Relaxed structures from a DFT study of C on As's site at the Ga core of the Lomer edge dislocation in GaAs (F-43m)

They can include metastable forms and reference structures, such as a clean host or a free molecule. Learned potentials proposed many of the starting structures, and made any amorphous part.

The defect in the dipole's cell (As279CGa280, charge +1), relaxed in r2SCAN:
560
Lattice="19.9079 -20.1493 -2.0116 19.9108 20.1493 1.9971 0 0 16.0337" pbc="T T T"
Ga 19.949 -18.002 -0.01
As 22.044 -16.564 -0.01
As 18.073 -16.51 -0.008
Ga 20.441 -12.25 -0.008
Ga 24.437 -12.287 -0.011
Ga 16.543 -12.141 -0.007
Ga 12.629 -11.98 -0.005
As 26.512 -10.882 -0.011
As 18.531 -10.755 -0.006
As 22.456 -10.816 -0.009
As 10.614 -10.674 -0.005
As 14.635 -10.677 -0.007
Ga 8.634 -6.668 -0.013
Ga 12.561 -6.639 0.023
Ga 16.495 -6.565 0.001
Ga 20.368 -6.478 -0.006
Ga 24.378 -6.468 -0.009
Ga 28.47 -6.375 -0.011
Ga 32.586 -6.373 -0.012
As 10.584 -5.307 0.042
As 6.764 -5.18 0.012
As 14.493 -5.225 -0.002
As 18.35 -5.038 -0.007
As 22.315 -5.027 -0.008
As 26.355 -4.974 -0.01
As 34.699 -4.972 -0.013
As 30.527 -4.852 -0.012
Ga 11.692 -1.197 0.015
Ga 5.541 -0.813 -0.005
Ga 15.644 -0.814 -0.011
Ga 1.539 -0.742 -0.004
Ga 19.68 -0.74 -0.006
Ga 23.723 -0.698 -0.008
Ga 37.325 -0.697 -0.015
Ga 27.817 -0.62 -0.01
Ga 33.233 -0.619 -0.012
Ga 9.258 -1.482 0.315
Ga 7.137 -3.697 1.931
Ga 13.008 1.942 1.95
As 19.559 -19.404 1.994
Ga 18.291 -15.094 1.996
Ga 22.26 -15.142 1.994
As 20.33 -13.673 1.996
As 24.352 -13.742 1.995
As 16.475 -13.516 1.999
Ga 18.533 -9.364 1.999
Ga 22.459 -9.371 1.995
Ga 26.503 -9.392 1.994
Ga 30.528 -9.395 1.993
Ga 10.607 -9.335 2
Ga 14.626 -9.336 1.997
As 8.604 -8.015 1.994
As 12.62 -8.023 1.994
As 16.578 -7.937 2.001
As 20.472 -7.903 1.997
As 24.465 -7.929 1.995
As 28.513 -7.872 1.993
Ga 10.357 -3.909 2.034
Ga 14.378 -3.897 2.016
Ga 18.149 -3.631 1.997
Ga 22.126 -3.598 1.996
Ga 26.22 -3.519 1.994
Ga 34.843 -3.518 1.992
Ga 30.53 -3.36 1.993
C 8.831 -2.643 1.95
As 12.363 -2.584 1.958
As 5.218 -2.237 1.983
As 16.079 -2.22 1.99
As 20.034 -2.149 1.997
As 24.052 -2.117 1.996
As 37.013 -2.118 1.989
As 28.223 -2.023 1.994
As 32.836 -2.023 1.992
Ga 8.162 1.913 1.951
Ga 4.052 2.1 1.99
Ga 17.168 2.108 1.99
Ga 21.188 2.148 1.996
Ga 25.127 2.206 1.995
Ga 35.924 2.206 1.989
Ga 28.792 2.682 1.993
Ga 32.258 2.682 1.992
As 10.601 3.126 1.992
As 6.238 3.474 1.996
As 14.975 3.472 2
As 19.091 3.588 1.997
As 23.065 3.638 1.996
As 26.768 3.933 1.993
As 34.282 3.932 1.992
As 30.525 4.278 1.992
Ga 8.604 7.726 1.998
Ga 12.634 7.73 1.998
Ga 16.711 7.871 1.999
Ga 20.706 7.906 1.996
Ga 24.597 8.008 1.993
Ga 28.51 8.169 1.992
As 10.618 9.25 2
As 14.633 9.271 2
As 18.691 9.339 1.999
As 22.616 9.403 1.994
As 26.504 9.469 1.991
Ga 24.676 13.62 2.014
Ga 16.772 13.685 1.999
Ga 20.784 13.678 1.997
As 18.834 15.126 1.997
As 22.799 15.117 1.993
Ga 8.765 -1.674 3.634
As 6.767 -5.16 3.917
As 7.784 0.5 3.948
Ga 19.954 -18.004 3.999
As 22.054 -16.568 3.997
As 18.077 -16.511 4
Ga 20.442 -12.252 4.001
Ga 24.437 -12.287 3.999
Ga 16.543 -12.141 4.004
Ga 12.631 -11.981 4.003
As 26.513 -10.884 3.998
As 18.532 -10.756 4.004
As 22.457 -10.817 4
As 10.615 -10.677 4.003
As 14.635 -10.676 4.004
Ga 8.605 -6.687 4.009
Ga 12.587 -6.672 3.982
Ga 16.511 -6.578 4.009
Ga 20.374 -6.482 4.002
Ga 24.381 -6.47 3.999
Ga 28.471 -6.375 3.998
Ga 32.587 -6.374 3.997
As 10.589 -5.37 3.95
As 14.507 -5.242 4.019
As 18.357 -5.041 4.002
As 22.319 -5.029 4.001
As 26.357 -4.974 3.999
As 34.701 -4.973 3.996
As 30.528 -4.853 3.998
Ga 12.471 -1.484 4.041
Ga 5.512 -0.835 3.986
Ga 15.749 -0.835 4.005
Ga 1.54 -0.747 4.002
Ga 19.706 -0.747 4.003
Ga 23.731 -0.699 4
Ga 37.328 -0.698 3.993
Ga 27.821 -0.62 3.998
Ga 33.235 -0.619 3.996
As 13.519 0.622 4.011
As 3.671 0.704 4
As 17.576 0.715 4.004
As 21.589 0.749 4.001
As 25.623 0.818 4
As 35.433 0.818 3.993
As 29.283 1.344 3.998
As 31.77 1.344 3.996
Ga 10.619 4.651 3.999
Ga 6.411 4.911 4.002
Ga 14.824 4.92 4.004
Ga 18.884 5.013 4.002
Ga 22.85 5.054 4
Ga 26.679 5.305 3.997
Ga 34.373 5.305 3.996
Ga 30.526 5.577 3.997
As 8.584 6.22 4.004
As 12.651 6.224 4.005
As 16.793 6.414 4.003
As 20.814 6.48 4
As 24.665 6.63 3.997
As 28.516 6.836 3.997
As 32.536 6.836 3.996
Ga 14.645 10.762 4.004
Ga 18.692 10.786 4.002
Ga 22.62 10.797 3.997
Ga 26.518 10.814 3.994
As 16.683 12.224 4.003
As 24.575 12.224 3.995
As 12.634 12.278 4.004
As 20.677 12.253 3.999
Ga 23.046 16.521 3.994
Ga 19.041 16.557 4
As 21.143 17.995 3.996
As 8.823 -2.512 5.925
As 19.554 -19.402 6.004
Ga 18.293 -15.095 6.005
Ga 22.262 -15.145 6.002
As 24.361 -13.755 5.995
As 20.333 -13.675 6.005
As 16.477 -13.517 6.008
Ga 18.534 -9.366 6.01
Ga 22.46 -9.373 6.006
Ga 26.504 -9.393 6.003
Ga 30.528 -9.396 6.003
Ga 10.613 -9.336 6.005
Ga 14.616 -9.324 6.004
As 8.603 -8.024 6.01
As 12.61 -8.002 5.998
As 16.578 -7.938 6.015
As 20.473 -7.905 6.007
As 24.466 -7.93 6.004
As 28.513 -7.873 6.002
Ga 10.59 -4.1 5.962
Ga 6.85 -3.89 5.973
Ga 14.439 -3.904 6.035
Ga 18.178 -3.637 6.011
Ga 22.137 -3.599 6.006
Ga 26.224 -3.519 6.003
Ga 34.834 -3.518 6
Ga 30.529 -3.359 6.002
As 5.135 -2.224 6.003
As 16.123 -2.217 6.021
As 20.053 -2.148 6.009
As 24.06 -2.117 6.005
As 36.998 -2.116 5.998
As 28.225 -2.022 6.003
As 32.831 -2.022 6
Ga 8.229 1.867 6.009
Ga 4.066 2.095 6.009
Ga 17.177 2.107 6.018
Ga 21.192 2.147 6.007
Ga 25.129 2.206 6.004
Ga 35.926 2.206 5.998
Ga 28.793 2.682 6.002
Ga 32.261 2.682 6
As 10.624 3.122 6.012
As 6.276 3.434 5.985
As 14.987 3.479 6.014
As 19.097 3.589 6.008
As 23.068 3.638 6.005
As 26.77 3.933 6.002
As 34.284 3.932 6
As 30.527 4.278 6.001
Ga 8.605 7.725 6.009
Ga 12.635 7.729 6.011
Ga 16.711 7.87 6.008
Ga 20.706 7.905 6.004
Ga 24.598 8.007 6.001
Ga 28.509 8.168 6.002
As 10.618 9.249 6.009
As 14.633 9.27 6.008
As 18.691 9.339 6.005
As 22.616 9.401 6
As 26.504 9.47 6
Ga 24.685 13.625 5.973
Ga 16.773 13.685 6.006
Ga 20.786 13.677 6.001
As 18.836 15.126 6.003
As 22.802 15.116 5.997
As 12.432 -2.592 6.127
Ga 13.03 1.946 6.061
Ga 19.949 -18.001 8.009
As 22.047 -16.567 8.007
As 18.073 -16.508 8.01
Ga 20.442 -12.252 8.01
Ga 24.444 -12.301 8.006
Ga 16.541 -12.137 8.011
Ga 12.631 -11.979 8.012
As 26.513 -10.886 8.007
As 18.532 -10.755 8.015
As 22.462 -10.824 8.008
As 10.616 -10.673 8.011
As 14.632 -10.67 8.01
Ga 8.628 -6.685 8.012
Ga 12.587 -6.674 8.01
Ga 16.51 -6.576 8.022
Ga 20.375 -6.482 8.012
Ga 24.382 -6.47 8.008
Ga 28.471 -6.375 8.006
Ga 32.585 -6.374 8.005
As 10.604 -5.355 8.015
As 6.736 -5.218 7.998
As 14.509 -5.24 8.042
As 18.36 -5.042 8.017
As 22.321 -5.029 8.011
As 26.358 -4.974 8.007
As 34.696 -4.973 8.004
As 30.527 -4.852 8.006
Ga 9.395 -1.209 7.994
Ga 5.535 -0.836 8.011
Ga 15.694 -0.819 8.026
Ga 1.536 -0.743 8.014
Ga 19.699 -0.742 8.014
Ga 23.731 -0.698 8.009
Ga 37.324 -0.698 8.002
Ga 27.821 -0.619 8.007
Ga 33.233 -0.619 8.004
As 7.735 0.528 8.015
As 13.494 0.538 8.029
As 3.676 0.695 8.011
As 17.56 0.702 8.016
As 21.588 0.748 8.011
As 25.624 0.819 8.009
As 35.431 0.819 8.002
As 29.283 1.345 8.007
As 31.77 1.345 8.005
Ga 10.619 4.649 8.025
Ga 6.42 4.889 8.002
Ga 14.832 4.922 8.021
Ga 18.887 5.014 8.013
Ga 22.852 5.055 8.009
Ga 26.68 5.305 8.007
Ga 34.374 5.305 8.005
Ga 30.527 5.577 8.006
As 8.585 6.215 8.012
As 12.653 6.221 8.015
As 16.797 6.417 8.014
As 20.816 6.481 8.009
As 24.666 6.631 8.006
As 28.517 6.836 8.006
As 32.537 6.837 8.005
Ga 14.646 10.761 8.012
Ga 18.693 10.785 8.009
Ga 22.628 10.807 7.996
Ga 26.511 10.812 8.006
As 16.684 12.224 8.01
As 24.583 12.243 7.981
As 12.634 12.278 8.013
As 20.678 12.253 8.005
Ga 22.987 16.52 8.005
Ga 19.017 16.554 8.008
As 21.102 18.002 8.006
Ga 11.825 -1.196 8.074
As 19.553 -19.403 10.012
Ga 18.289 -15.091 10.015
Ga 22.26 -15.144 10.012
As 24.358 -13.753 10.016
As 20.33 -13.674 10.014
As 16.472 -13.511 10.018
Ga 18.53 -9.361 10.02
Ga 22.459 -9.373 10.011
Ga 26.502 -9.393 10.01
Ga 30.526 -9.396 10.01
Ga 10.615 -9.334 10.017
Ga 14.619 -9.328 10.018
As 8.607 -8.02 10.017
As 12.616 -8.007 10.021
As 16.575 -7.933 10.03
As 20.473 -7.904 10.016
As 24.464 -7.93 10.012
As 28.512 -7.873 10.01
Ga 10.603 -4.022 10.023
Ga 6.844 -3.86 10.003
Ga 14.386 -3.855 10.032
Ga 18.165 -3.626 10.019
Ga 22.133 -3.597 10.014
Ga 26.222 -3.518 10.011
Ga 34.831 -3.518 10.008
Ga 30.527 -3.358 10.01
As 8.787 -2.5 10.01
As 12.431 -2.51 10.045
As 5.115 -2.218 10.017
As 16.112 -2.211 10.026
As 20.049 -2.147 10.018
As 24.058 -2.117 10.014
As 36.992 -2.116 10.006
As 28.223 -2.022 10.011
As 32.828 -2.022 10.008
Ga 8.191 1.91 10.027
Ga 13.046 1.923 10.035
Ga 4.055 2.094 10.019
Ga 17.181 2.107 10.022
Ga 21.193 2.149 10.016
Ga 25.129 2.207 10.014
Ga 35.924 2.207 10.007
Ga 28.793 2.683 10.011
Ga 32.259 2.682 10.01
As 10.618 3.111 10.021
As 6.247 3.459 10.016
As 14.992 3.472 10.022
As 19.099 3.59 10.017
As 23.069 3.639 10.014
As 26.77 3.934 10.011
As 34.283 3.933 10.009
As 30.526 4.279 10.011
Ga 8.602 7.72 10.02
Ga 12.635 7.727 10.021
Ga 16.712 7.871 10.018
Ga 20.709 7.909 10.01
Ga 24.596 8.007 10.011
Ga 28.511 8.171 10.009
As 10.617 9.246 10.018
As 14.633 9.27 10.017
As 18.691 9.34 10.015
As 22.618 9.407 10.002
As 26.502 9.47 10.01
Ga 24.649 13.589 9.999
Ga 16.767 13.683 10.015
Ga 20.775 13.673 10.011
As 18.827 15.124 10.013
As 22.788 15.111 10.009
Ga 19.95 -18.004 12.016
As 22.047 -16.567 12.014
As 18.074 -16.511 12.017
Ga 20.439 -12.25 12.018
Ga 24.435 -12.286 12.013
Ga 16.536 -12.133 12.023
Ga 12.63 -11.978 12.021
As 26.511 -10.883 12.014
As 18.529 -10.754 12.023
As 22.454 -10.816 12.016
As 10.616 -10.672 12.023
As 14.628 -10.664 12.028
Ga 8.627 -6.677 12.019
Ga 12.585 -6.664 12.027
Ga 16.487 -6.554 12.029
Ga 20.368 -6.478 12.019
Ga 24.378 -6.468 12.016
Ga 28.469 -6.375 12.014
Ga 32.583 -6.374 12.013
As 10.602 -5.352 12.027
As 6.726 -5.223 12.003
As 14.489 -5.211 12.039
As 18.352 -5.037 12.023
As 22.316 -5.027 12.019
As 26.355 -4.974 12.015
As 34.695 -4.973 12.012
As 30.525 -4.852 12.014
Ga 5.541 -0.832 12.026
Ga 15.672 -0.811 12.026
Ga 1.536 -0.743 12.022
Ga 19.691 -0.74 12.021
Ga 23.727 -0.697 12.018
Ga 37.322 -0.698 12.011
Ga 27.819 -0.62 12.015
Ga 33.232 -0.619 12.013
As 7.74 0.521 12.023
As 13.47 0.531 12.031
As 3.675 0.693 12.022
As 17.552 0.7 12.023
As 21.584 0.747 12.019
As 25.621 0.818 12.017
As 35.429 0.819 12.011
As 29.282 1.345 12.014
As 31.769 1.345 12.013
Ga 10.616 4.639 12.027
Ga 6.417 4.889 12.034
Ga 14.829 4.915 12.027
Ga 18.887 5.017 12.021
Ga 22.851 5.056 12.018
Ga 26.68 5.308 12.015
Ga 34.372 5.306 12.014
Ga 30.526 5.58 12.014
As 8.584 6.213 12.024
As 12.652 6.218 12.024
As 16.795 6.415 12.023
As 20.818 6.486 12.018
As 24.665 6.633 12.016
As 28.516 6.84 12.015
As 32.536 6.838 12.014
Ga 14.644 10.762 12.02
Ga 18.69 10.785 12.019
Ga 22.616 10.794 12.011
Ga 26.513 10.815 12.013
As 16.681 12.223 12.019
As 24.568 12.223 12.007
As 12.632 12.278 12.021
As 20.673 12.251 12.016
Ga 22.976 16.52 12.014
Ga 19.011 16.554 12.017
As 21.093 18.002 12.015
Ga 9.386 -1.24 12.065
Ga 11.82 -1.235 12.054
As 19.554 -19.404 14.021
Ga 18.29 -15.094 14.021
Ga 22.258 -15.142 14.018
As 20.329 -13.673 14.021
As 24.349 -13.74 14.017
As 16.474 -13.517 14.023
Ga 18.526 -9.358 14.026
Ga 22.456 -9.369 14.02
Ga 26.502 -9.391 14.018
Ga 30.527 -9.395 14.017
Ga 10.615 -9.33 14.026
Ga 14.607 -9.314 14.034
As 8.609 -8.016 14.024
As 12.604 -7.987 14.045
As 16.57 -7.929 14.029
As 20.468 -7.901 14.023
As 24.463 -7.929 14.02
As 28.512 -7.872 14.018
Ga 10.583 -4.027 14.038
Ga 6.853 -3.874 14.008
Ga 14.359 -3.839 14.042
Ga 18.153 -3.622 14.025
Ga 22.127 -3.595 14.022
Ga 26.22 -3.518 14.019
Ga 34.831 -3.517 14.017
Ga 30.526 -3.358 14.018
As 5.123 -2.222 14.028
As 16.097 -2.209 14.027
As 20.041 -2.146 14.025
As 24.054 -2.117 14.022
As 36.993 -2.116 14.015
As 28.221 -2.022 14.019
As 32.828 -2.022 14.017
Ga 13.03 1.922 14.028
Ga 4.057 2.096 14.025
Ga 17.173 2.106 14.025
Ga 21.189 2.148 14.023
Ga 25.127 2.207 14.021
Ga 35.924 2.206 14.015
Ga 28.792 2.683 14.018
Ga 32.259 2.681 14.018
As 10.615 3.105 14.029
As 6.265 3.433 14.043
As 14.984 3.466 14.031
As 19.094 3.588 14.025
As 23.066 3.638 14.022
As 26.769 3.933 14.019
As 34.282 3.932 14.017
As 30.526 4.278 14.018
Ga 8.602 7.725 14.024
Ga 12.635 7.729 14.024
Ga 16.712 7.871 14.025
Ga 20.71 7.91 14.024
Ga 24.598 8.011 14.02
Ga 28.51 8.174 14.02
As 10.618 9.249 14.025
As 14.633 9.272 14.025
As 18.691 9.341 14.024
As 22.618 9.41 14.024
As 26.504 9.475 14.02
Ga 24.644 13.588 14.014
Ga 16.766 13.684 14.023
Ga 20.774 13.675 14.021
As 18.825 15.124 14.021
As 22.785 15.112 14.019
As 8.771 -2.497 14.108
As 12.401 -2.498 14.071
Ga 8.204 1.851 14.051
As 13.42 0.512 16.026
As 3.668 0.696 16.026
As 17.53 0.695 16.029
As 21.575 0.746 16.027
As 25.618 0.817 16.025
As 35.43 0.818 16.02
As 29.281 1.345 16.022
As 31.768 1.344 16.022
Ga 10.617 4.651 16.019
Ga 6.407 4.911 16.023
Ga 14.828 4.92 16.027
Ga 18.885 5.015 16.027
Ga 22.85 5.055 16.025
Ga 26.679 5.306 16.023
Ga 34.372 5.305 16.021
Ga 30.526 5.577 16.022
As 8.582 6.22 16.027
As 12.652 6.223 16.028
As 16.794 6.416 16.03
As 20.815 6.482 16.026
As 24.665 6.632 16.023
As 28.516 6.837 16.022
As 32.535 6.837 16.022
Ga 14.646 10.762 16.029
Ga 18.693 10.786 16.028
Ga 22.628 10.807 16.03
Ga 26.516 10.821 16.025
As 16.683 12.224 16.029
As 24.582 12.243 16.037
As 12.633 12.279 16.029
As 20.678 12.254 16.027
Ga 22.983 16.528 16.021
Ga 19.013 16.555 16.025
As 21.093 18.002 16.023
As 7.77 0.443 16.059
